Relaxed structures from a DFT study of a Si dangling bond (backed by two Si and one O) near the interface of HfO2 on Si(001)

They can include metastable forms and reference structures, such as a clean host or a free molecule. Learned potentials proposed many of the starting structures, and made any amorphous part.

A periodic cell (H3Hf39O90Si104, charge +1), relaxed in HSE06:
236
Lattice="10.8885 0 0 0 10.8885 0 -0.3885 -0.5417 31.6355" pbc="T T T"
O 1.336 9.35 0.188
O 1.193 4.135 0.306
Si 7.64 8.386 0.396
Si 0.169 10.48 0.414
Si 5.368 10.712 0.443
Si 2.412 3.069 0.555
Si 5.838 4.965 0.74
Si 10.876 5.182 0.665
Si 2.395 8.219 0.709
Si 7.451 3.177 0.765
Si 1.242 1.311 1.689
Si 9.332 9.476 1.701
Si 6.541 1.332 1.86
Si 9.311 4.024 1.939
Si 3.982 4.098 1.939
Si 6.7 6.793 1.902
Si 3.934 9.501 1.89
Si 1.144 6.741 1.98
Si 8.021 -0.025 3.116
Si 10.733 2.598 3.149
Si 2.556 0.013 3.182
Si 5.286 8.119 3.232
Si 10.629 8.147 3.204
Si 5.222 2.651 3.291
Si 2.593 5.437 3.276
Si 8.055 5.47 3.298
Si 9.361 1.298 4.541
Si 1.198 4.009 4.529
Si 1.161 9.516 4.517
Si 6.672 9.509 4.526
Si 3.878 1.309 4.631
Si 6.635 4.058 4.571
Si 3.917 6.8 4.623
Si 9.386 6.799 4.656
Si 5.295 -0.052 5.912
Si 10.704 -0.044 5.918
Si 2.528 2.689 5.949
Si 8.011 2.682 5.9
Si 5.274 5.408 5.945
Si 10.764 5.391 5.92
Si 2.522 8.162 5.914
Si 7.99 8.162 5.94
Si 1.167 1.322 7.279
Si 6.645 1.322 7.273
Si 3.906 4.047 7.301
Si 9.378 4.043 7.258
Si 1.207 6.765 7.295
Si 6.637 6.787 7.279
Si 3.914 9.491 7.264
Si 9.355 9.497 7.304
Si 2.553 -0.034 8.604
Si 5.279 2.675 8.637
Si 10.721 2.692 8.637
Si 8.018 5.418 8.593
Si 5.256 8.123 8.63
Si 10.713 8.121 8.643
Si 7.99 -0.033 8.656
Si 2.562 5.411 8.67
Si 6.66 4.072 9.947
Si 3.892 1.31 9.984
Si 9.363 1.341 9.99
Si 1.192 4.037 10.021
Si 9.357 6.746 9.998
Si 3.933 6.767 10.022
Si 1.212 9.492 9.967
Si 6.602 9.484 9.997
Si -0.134 -0.018 11.31
Si 8.019 2.743 11.313
Si 5.312 5.384 11.348
Si 2.558 8.14 11.342
Si 7.944 8.079 11.327
Si 5.221 -0.052 11.355
Si 2.561 2.662 11.374
Si 10.727 5.407 11.377
Si 6.593 1.409 12.587
Si 9.367 9.465 12.555
Si 3.955 4.026 12.707
Si 1.245 6.757 12.704
Si 1.197 1.311 12.753
Si 9.364 4.052 12.751
Si 6.621 6.726 12.767
Si 3.874 9.471 12.763
Si 7.964 -0.008 13.762
Si 10.692 8.131 13.941
Si 5.287 2.649 14.117
Si -0.105 2.742 14.109
Si 2.644 5.397 14.068
Si 5.205 8.059 14.105
Si 2.526 -0.048 14.156
Si 8.022 5.393 14.151
Si 6.664 9.556 15.128
Si 9.317 1.263 15.207
Si 9.463 6.772 15.403
Si 1.11 9.408 15.411
Si 3.929 1.291 15.526
Si 1.302 4.092 15.488
Si 6.565 4.143 15.572
Si 3.898 6.718 15.605
Si 7.506 2.181 16.313
Si 8.091 8.331 16.437
Si 1.966 7.605 16.638
Si 10.32 10.564 16.573
Si 5.484 -0.063 16.691
Si 0.319 5.852 16.704
Si 2.881 2.947 16.854
Si 5.073 5.227 17.116
O 6.612 1.127 17.152
O 9.155 9.479 17.187
O 6.952 7.657 17.328
O 4.002 4.005 17.507
O 10.564 0.415 18.011
H 2.185 8.025 18.038
O 4.985 9.912 17.95
O 2.296 2.281 18.21
O -0.046 5.397 18.203
O 5.676 5.766 18.523
Hf 5.963 8.006 19.058
Hf 9.212 10.238 19.321
O 7.715 8.975 19.405
Hf 0.992 1.407 19.465
O 1.663 10.306 19.538
O 3.897 7.91 19.58
Hf 3.668 10.018 19.725
O 10.558 2.841 19.763
O 8.064 0.911 19.861
O 4.343 1.074 19.939
O 8.575 6.144 19.859
Hf 10.112 4.861 19.974
O 5.979 3.027 20.052
Hf 3.959 3.18 20.277
O 10.103 8.755 20.313
O 2.495 4.572 20.499
Hf 6.834 4.954 20.491
O 5.492 9.727 20.61
O 8.509 3.777 20.66
O 6.517 7.117 20.742
O 10.473 0.387 20.77
Hf 6.246 0.883 20.799
O 2.095 1.996 21.053
O 4.821 5.065 21.089
Hf 3.335 6.63 21.157
Hf 8.38 7.855 21.181
Hf 9.206 2.01 21.388
O 0.347 5.291 21.544
Hf 0.848 9.588 21.483
O 1.52 7.659 21.585
O 2.941 10.084 21.632
O 7.626 9.908 21.881
O 7.312 1.929 22.201
O 4.051 2.884 22.277
Hf 1.655 3.831 22.299
O 4.422 7.688 22.333
O 9.142 6.369 22.426
O -0.226 2.833 22.549
O 6.911 4.94 22.523
O 5.231 0.46 22.651
Hf 3.181 0.865 22.77
Hf 5.701 9.124 22.778
O 3.035 5.456 22.945
O 10.195 8.755 22.857
Hf 0.161 6.783 23.012
O 7.425 7.98 23.241
O 1.089 -0.214 23.252
Hf 5.017 4.552 23.259
O 9.242 0.775 23.395
O 2.03 2.278 23.677
Hf 8.622 9.771 23.725
Hf 7.851 6.024 24.04
Hf 0.207 1.497 24.097
Hf 6.775 1.501 24.121
O 0.867 5.06 24.067
O 5.965 3.254 24.431
O 1.634 7.748 24.355
O 6.69 10.367 24.424
O 3.305 -0.244 24.508
O 5.752 6.012 24.527
O 9.938 6.666 24.848
O 4.985 8.606 24.768
Hf 2.615 6.015 24.966
O 3.678 4.274 25.1
O 8.556 4.434 25.236
Hf 1.661 9.591 25.288
O 0.257 2.874 25.55
O 5.135 1.337 25.614
O 8.873 9.626 25.71
O 0.733 0.418 25.791
O 7.996 1.527 25.772
Hf 10.526 4.817 25.786
O 7.665 7.067 25.849
Hf 4.784 10.28 25.92
Hf 5.691 7.269 26.12
Hf 4.403 3.016 26.408
O 3.67 6.851 26.497
O 1.422 5.682 26.561
Hf 9.425 7.786 26.584
O 0.356 8.731 26.741
O 3.058 9.507 26.798
Hf 7.821 3.297 26.878
O 5.961 4.189 26.918
O 6.233 9.199 27.061
Hf 8.035 -0.128 27.328
O 2.534 2.708 27.349
Hf 0.504 1.839 27.37
O 9.801 3.403 27.371
O 9.909 6.005 27.522
O 9.842 0.51 27.873
O 4.515 0.315 27.961
O 7.124 1.7 28.036
Hf 2.362 6.676 28.139
O 6.132 6.736 28.128
O 8.921 8.919 28.22
O 1.451 0.23 28.556
O 3.701 5.288 28.686
Hf -0.053 9.738 28.705
O 4.755 2.948 28.776
O 7.844 4.327 28.755
Hf 3.135 9.94 28.827
Hf 5.873 4.889 28.902
Hf 10.121 4.64 29.035
O 1.655 8.473 29.004
O 0.558 2.99 29.093
O 6.951 -0.446 29.195
Hf 2.532 3.624 29.169
O 1.23 5.374 29.194
O 4.38 8.441 29.248
Hf 6.362 8.484 29.194
Hf 5.66 1.164 29.289
O 7.484 7.366 30.506
O 10.233 10.248 30.534
O 4.448 -0.03 30.662
O 2.783 2.438 30.76
O 5.376 4.842 30.818
H 7.277 2.296 30.923
O 9.794 5.115 30.929
H 2.659 7.003 31.189
O 6.093 9.022 31.602

A periodic cell (H3Hf39O90Si104, net moment 1 μB), relaxed in HSE06:
236
Lattice="10.8885 0 0 0 10.8885 0 -0.3885 -0.5417 31.6355" pbc="T T T"
O 1.341 9.354 0.183
O 1.189 4.139 0.305
Si 7.641 8.393 0.398
Si 0.17 10.481 0.406
Si 5.377 10.724 0.447
Si 2.408 3.073 0.558
Si 5.839 4.971 0.737
Si 10.872 5.187 0.66
Si 2.4 8.226 0.712
Si 7.452 3.182 0.771
Si 1.238 1.314 1.69
Si 9.334 9.482 1.703
Si 6.544 1.34 1.872
Si 9.31 4.033 1.944
Si 3.981 4.105 1.937
Si 6.698 6.799 1.903
Si 3.937 9.511 1.892
Si 1.143 6.747 1.979
Si 8.024 -0.019 3.124
Si 2.554 0.019 3.186
Si 10.731 2.604 3.155
Si 5.286 8.127 3.236
Si 10.63 8.152 3.208
Si 5.22 2.66 3.297
Si 2.591 5.442 3.278
Si 8.052 5.477 3.303
Si 1.197 4.015 4.535
Si 1.16 9.522 4.524
Si 6.672 9.515 4.534
Si 3.876 1.317 4.638
Si 9.361 1.304 4.551
Si 6.631 4.066 4.579
Si 3.915 6.806 4.628
Si 9.385 6.807 4.662
Si 5.295 -0.043 5.921
Si 10.704 -0.039 5.928
Si 8.007 2.688 5.908
Si 10.762 5.398 5.929
Si 2.52 8.168 5.922
Si 2.527 2.696 5.959
Si 5.271 5.417 5.955
Si 7.99 8.169 5.951
Si 1.165 1.329 7.291
Si 6.643 1.329 7.288
Si 9.371 4.05 7.265
Si 3.904 4.055 7.315
Si 1.205 6.772 7.306
Si 6.635 6.795 7.291
Si 3.912 9.499 7.273
Si 9.354 9.504 7.317
Si 2.553 -0.026 8.616
Si 10.711 2.699 8.644
Si 8.015 5.425 8.608
Si 5.255 8.134 8.641
Si 7.99 -0.026 8.673
Si 5.277 2.684 8.655
Si 2.558 5.418 8.684
Si 10.712 8.126 8.659
Si 3.888 1.319 10.002
Si 9.362 1.35 10.009
Si 1.179 4.042 10.027
Si 6.66 4.08 9.969
Si 3.935 6.775 10.034
Si 9.354 6.752 10.015
Si 1.213 9.5 9.981
Si 6.6 9.49 10.014
Si -0.133 -0.011 11.328
Si 8.017 2.749 11.337
Si 7.942 8.083 11.347
Si 5.227 -0.037 11.374
Si 2.541 2.671 11.383
Si 5.305 5.392 11.368
Si 10.719 5.406 11.395
Si 2.561 8.149 11.356
Si 6.583 1.427 12.618
Si 9.351 9.487 12.57
Si 3.936 4.025 12.711
Si 1.24 6.766 12.711
Si 1.19 1.32 12.781
Si 9.364 4.056 12.784
Si 6.623 6.724 12.794
Si 3.88 9.483 12.777
Si 7.985 0.037 13.794
Si 10.686 8.143 13.938
Si 5.274 2.692 14.123
Si 2.643 5.407 14.074
Si 5.215 8.077 14.123
Si 2.538 -0.034 14.176
Si -0.128 2.723 14.155
Si 7.997 5.369 14.192
Si 6.676 9.587 15.134
Si 9.243 1.312 15.287
Si 9.467 6.768 15.394
Si 1.115 9.41 15.407
Si 3.957 1.301 15.543
Si 1.31 4.09 15.496
Si 6.595 4.03 15.596
Si 3.918 6.713 15.611
Si 8.109 8.343 16.418
Si 10.325 10.59 16.544
Si 1.982 7.608 16.627
Si 5.535 -0.026 16.727
Si 0.333 5.862 16.695
Si 7.677 2.282 16.757
Si 2.908 2.96 16.869
Si 5.136 5.203 17.088
O 9.173 9.484 17.184
O 6.623 1.103 17.284
O 6.977 7.661 17.318
O 4.025 4.016 17.538
O 10.593 0.407 18.006
H 2.18 8.039 18.028
O 4.99 9.896 17.95
O -0.028 5.418 18.203
O 2.34 2.315 18.256
O 5.72 5.76 18.512
Hf 5.971 8 19.023
Hf 9.222 10.231 19.294
Hf 0.993 1.397 19.443
O 7.716 8.977 19.402
O 1.673 10.299 19.535
O 3.904 7.898 19.571
Hf 3.676 10.005 19.704
O 10.571 2.837 19.77
O 8.078 0.896 19.871
O 4.327 1.066 19.939
Hf 10.112 4.855 19.948
O 8.579 6.146 19.852
O 5.966 3.013 20.044
Hf 3.938 3.174 20.216
O 10.104 8.753 20.302
Hf 6.827 4.955 20.445
O 2.482 4.568 20.485
O 8.502 3.773 20.633
O 5.488 9.732 20.613
O 6.516 7.121 20.726
O 10.483 0.381 20.762
Hf 6.243 0.897 20.774
O 2.086 1.983 21.05
O 4.813 5.062 21.052
Hf 3.336 6.623 21.133
Hf 8.376 7.849 21.162
Hf 9.209 2.011 21.363
O 0.336 5.279 21.533
Hf 0.851 9.583 21.467
O 1.515 7.65 21.572
O 2.942 10.077 21.626
O 7.617 9.896 21.885
O 7.317 1.932 22.184
O 4.035 2.89 22.241
Hf 1.655 3.817 22.277
O 4.42 7.676 22.32
O 9.136 6.363 22.419
O -0.227 2.824 22.546
O 6.899 4.946 22.492
O 5.238 0.476 22.64
Hf 3.19 0.872 22.736
O 10.187 8.745 22.847
Hf 5.697 9.118 22.751
O 3.034 5.447 22.928
Hf 0.157 6.772 22.993
Hf 5.014 4.54 23.22
O 7.413 7.967 23.237
O 1.079 -0.237 23.254
O 9.232 0.765 23.395
O 2.032 2.264 23.666
Hf 8.617 9.759 23.71
Hf 7.838 6.014 24.018
Hf 0.207 1.485 24.081
Hf 6.775 1.494 24.094
O 0.865 5.052 24.055
O 1.634 7.737 24.343
O 5.966 3.246 24.398
O 6.674 10.361 24.421
O 3.309 -0.249 24.486
O 5.739 5.995 24.515
O 9.935 6.655 24.838
O 4.977 8.591 24.755
Hf 2.614 6.002 24.944
O 3.669 4.257 25.084
O 8.55 4.423 25.221
Hf 1.663 9.588 25.257
O 0.25 2.863 25.538
O 5.132 1.337 25.601
O 8.861 9.614 25.701
O 0.736 0.41 25.785
O 7.986 1.517 25.764
Hf 10.518 4.807 25.767
O 7.658 7.049 25.84
Hf 4.792 10.274 25.89
Hf 5.684 7.257 26.102
Hf 4.389 3.006 26.394
O 1.416 5.664 26.543
O 3.663 6.833 26.486
Hf 9.42 7.776 26.565
O 0.35 8.725 26.723
O 3.062 9.496 26.776
Hf 7.812 3.287 26.86
O 5.95 4.175 26.906
O 6.23 9.191 27.049
Hf 8.027 -0.135 27.312
O 2.524 2.697 27.343
Hf 0.496 1.829 27.355
O 9.791 3.391 27.358
O 9.906 5.995 27.51
O 4.514 0.311 27.945
O 9.838 0.497 27.86
O 7.125 1.696 28.032
Hf 2.343 6.656 28.115
O 6.12 6.728 28.12
O 8.917 8.905 28.209
O 1.447 0.218 28.546
O 7.836 4.324 28.742
O 3.688 5.279 28.68
Hf -0.057 9.725 28.688
O 4.746 2.941 28.775
Hf 3.132 9.926 28.79
Hf 5.862 4.879 28.891
Hf 10.106 4.628 29.022
O 1.655 8.456 28.982
O 0.546 2.977 29.084
O 6.952 -0.452 29.181
Hf 2.519 3.613 29.162
O 1.218 5.359 29.182
Hf 6.37 8.478 29.18
Hf 5.654 1.156 29.278
O 4.393 8.458 29.259
O 7.485 7.373 30.508
O 10.235 10.236 30.522
O 4.467 -0.009 30.67
O 2.772 2.438 30.759
O 5.381 4.842 30.811
H 7.278 2.297 30.93
O 9.791 5.107 30.919
H 2.663 7.007 31.194
O 6.1 9.033 31.611

A periodic cell (H3Hf39O90Si104, charge -1), relaxed in HSE06:
236
Lattice="10.8885 0 0 0 10.8885 0 -0.3885 -0.5417 31.6355" pbc="T T T"
O 6.554 9.625 0.037
O 1.389 9.383 0.17
O 1.215 4.163 0.31
Si 7.672 8.416 0.414
Si 0.195 10.485 0.4
Si 5.468 10.788 0.519
Si 2.419 3.078 0.57
Si 5.868 4.975 0.739
Si 0.001 5.205 0.657
Si 2.446 8.258 0.715
Si 7.493 3.197 0.796
Si 1.249 1.325 1.699
Si 9.374 9.49 1.72
Si 4.009 4.109 1.939
Si 6.719 6.814 1.905
Si 3.979 9.548 1.9
Si 6.612 1.375 1.95
Si 9.34 4.059 1.965
Si 1.175 6.771 1.968
Si 2.579 0.037 3.196
Si 8.08 -0.008 3.164
Si 10.756 2.622 3.173
Si 5.312 8.147 3.245
Si 10.668 8.165 3.222
Si 5.246 2.688 3.329
Si 2.618 5.459 3.275
Si 8.073 5.5 3.318
Si 1.225 4.036 4.546
Si 1.189 9.541 4.54
Si 9.399 1.324 4.584
Si 6.654 4.095 4.604
Si 3.939 6.824 4.634
Si 6.701 9.529 4.551
Si 3.896 1.337 4.654
Si 9.41 6.827 4.675
Si 5.317 -0.026 5.934
Si 8.027 2.707 5.926
Si 10.783 5.415 5.941
Si 2.545 8.183 5.935
Si 10.737 -0.022 5.954
Si 2.55 2.717 5.976
Si 5.292 5.442 5.975
Si 8.015 8.187 5.97
Si 6.661 1.349 7.305
Si 1.191 1.351 7.313
Si 3.924 4.076 7.333
Si 9.389 4.069 7.281
Si 1.224 6.791 7.32
Si 6.657 6.816 7.31
Si 3.934 9.517 7.287
Si 9.376 9.524 7.337
Si 2.576 -0.007 8.634
Si 8.033 5.443 8.627
Si 8.008 -0.007 8.691
Si 5.294 2.704 8.675
Si 10.726 2.717 8.66
Si 2.573 5.437 8.702
Si 10.73 8.143 8.678
Si 5.274 8.154 8.658
Si 3.902 1.34 10.024
Si 9.377 1.371 10.03
Si 1.189 4.061 10.042
Si 6.677 4.101 9.99
Si 3.953 6.794 10.049
Si 9.368 6.772 10.036
Si 1.229 9.52 9.998
Si 6.614 9.511 10.031
Si -0.117 0.008 11.348
Si 5.244 -0.016 11.392
Si 2.545 2.691 11.4
Si 8.029 2.766 11.36
Si 5.317 5.414 11.389
Si 10.726 5.417 11.414
Si 7.953 8.105 11.367
Si 2.576 8.167 11.371
Si 6.593 1.443 12.64
Si 9.354 9.518 12.589
Si 3.946 4.037 12.723
Si 1.252 6.78 12.72
Si 1.195 1.345 12.809
Si 9.372 4.071 12.813
Si 6.638 6.745 12.818
Si 3.892 9.504 12.792
Si 8.022 0.092 13.829
Si 10.692 8.159 13.936
Si 5.294 2.726 14.139
Si 2.654 5.42 14.083
Si 5.23 8.107 14.142
Si 2.553 -0.012 14.193
Si -0.151 2.713 14.196
Si 7.977 5.36 14.219
Si 6.686 9.638 15.143
Si 9.145 1.42 15.38
Si 9.468 6.776 15.382
Si 1.105 9.441 15.403
Si 1.314 4.099 15.499
Si 3.986 1.319 15.559
Si 6.66 3.951 15.636
Si 3.933 6.725 15.619
Si 8.114 8.361 16.393
Si 10.295 -0.244 16.507
Si 1.984 7.634 16.613
Si 0.343 5.883 16.683
Si 5.581 0.023 16.773
Si 2.923 2.975 16.876
Si 7.773 2.401 17.13
Si 5.178 5.183 17.058
O 9.173 9.5 17.171
O 6.988 7.665 17.297
O 6.623 1.119 17.406
O 4.04 4.025 17.561
O 10.608 0.4 17.999
H 2.168 8.061 18.018
O 4.992 9.887 17.951
O -0.004 5.444 18.2
O 2.365 2.338 18.285
O 5.748 5.755 18.497
Hf 5.971 7.985 18.988
Hf 9.222 10.217 19.262
Hf 0.986 1.377 19.416
O 7.708 8.968 19.394
O 1.67 10.281 19.522
O 3.9 7.874 19.554
Hf 3.672 9.979 19.678
O 10.576 2.819 19.782
O 8.569 6.135 19.833
O 8.081 0.861 19.892
O 4.296 1.047 19.941
Hf 10.096 4.829 19.904
O 5.942 2.984 20.042
Hf 3.909 3.157 20.157
O 10.096 8.737 20.278
Hf 6.815 4.939 20.392
O 2.459 4.552 20.468
O 8.493 3.766 20.643
O 5.471 9.721 20.61
Hf 6.228 0.898 20.745
O 6.505 7.113 20.709
O 10.488 0.362 20.751
O 2.068 1.962 21.04
O 4.795 5.046 21.007
Hf 3.322 6.597 21.099
Hf 8.365 7.829 21.137
Hf 9.199 2.001 21.34
Hf 0.838 9.561 21.441
O 0.304 5.249 21.507
O 1.494 7.623 21.552
O 2.924 10.059 21.615
O 7.59 9.867 21.888
O 7.308 1.92 22.161
O 4.011 2.881 22.207
Hf 1.634 3.788 22.247
O 4.401 7.647 22.297
O 9.11 6.341 22.407
O -0.241 2.797 22.546
O 6.87 4.946 22.457
O 5.234 0.477 22.623
Hf 3.192 0.87 22.691
Hf 5.677 9.091 22.718
O 10.155 8.715 22.823
O 3.018 5.419 22.905
Hf 0.132 6.741 22.963
Hf 4.999 4.514 23.178
O 7.385 7.943 23.238
O 1.042 -0.292 23.258
O 9.206 0.74 23.392
O 2.018 2.229 23.647
Hf 8.596 9.73 23.689
O 0.841 5.025 24.029
Hf 7.801 5.992 23.991
Hf 0.193 1.454 24.06
Hf 6.762 1.479 24.059
O 1.613 7.701 24.32
O 5.975 3.235 24.355
O 6.632 10.346 24.423
O 3.295 -0.268 24.452
O 5.7 5.969 24.498
O 4.951 8.557 24.732
O 9.909 6.63 24.819
Hf 2.595 5.962 24.909
O 3.641 4.213 25.068
O 8.521 4.398 25.192
Hf 1.639 9.567 25.195
O 0.221 2.833 25.519
O 5.105 1.337 25.577
O 7.96 1.496 25.75
Hf 10.483 4.776 25.737
O 8.823 9.585 25.684
O 0.727 0.387 25.774
O 7.623 7.006 25.841
Hf 4.797 10.26 25.834
Hf 5.648 7.23 26.085
Hf 4.344 2.977 26.397
O 1.385 5.609 26.507
O 3.629 6.787 26.475
Hf 9.393 7.749 26.538
O 0.321 8.704 26.687
O 3.057 9.443 26.715
Hf 7.769 3.273 26.831
O 5.906 4.162 26.887
O 6.2 9.171 27.029
Hf 7.997 -0.141 27.282
Hf 0.46 1.804 27.334
O 2.479 2.67 27.34
O 9.751 3.362 27.336
O 9.887 5.968 27.491
O 9.814 0.462 27.844
O 4.477 0.302 27.92
O 7.113 1.696 28.017
Hf 2.271 6.591 28.073
O 6.05 6.726 28.129
O 8.892 8.87 28.195
O 1.419 0.182 28.525
O 7.802 4.326 28.717
O 3.635 5.256 28.69
Hf -0.095 9.691 28.668
Hf 3.087 9.877 28.671
O 4.707 2.929 28.756
Hf 5.817 4.863 28.875
O 1.633 8.4 28.927
Hf 10.05 4.594 29.006
O 6.947 -0.455 29.14
O 0.496 2.938 29.077
Hf 2.469 3.58 29.163
O 1.164 5.314 29.164
Hf 6.377 8.481 29.171
Hf 5.624 1.141 29.258
O 4.422 8.572 29.349
O 7.489 7.398 30.518
O 10.236 10.206 30.514
O 4.623 0.142 30.787
O 2.749 2.42 30.756
O 5.397 4.824 30.806
O 9.785 5.085 30.912
H 7.326 2.289 30.966
H 2.704 7.031 31.197
